Relaxed crystal structures

TmCoGe (Pnma), relaxed in PBEsol:
{"group": "Pnma", "cell": {"a": 6.709, "b": 4.144, "c": 7.002}, "sites": [["Tm", "4c", 0.0107, 0.25, 0.1967], ["Co", "4c", 0.3464, 0.25, 0.9343], ["Ge", "4c", 0.204, 0.25, 0.6038]]}
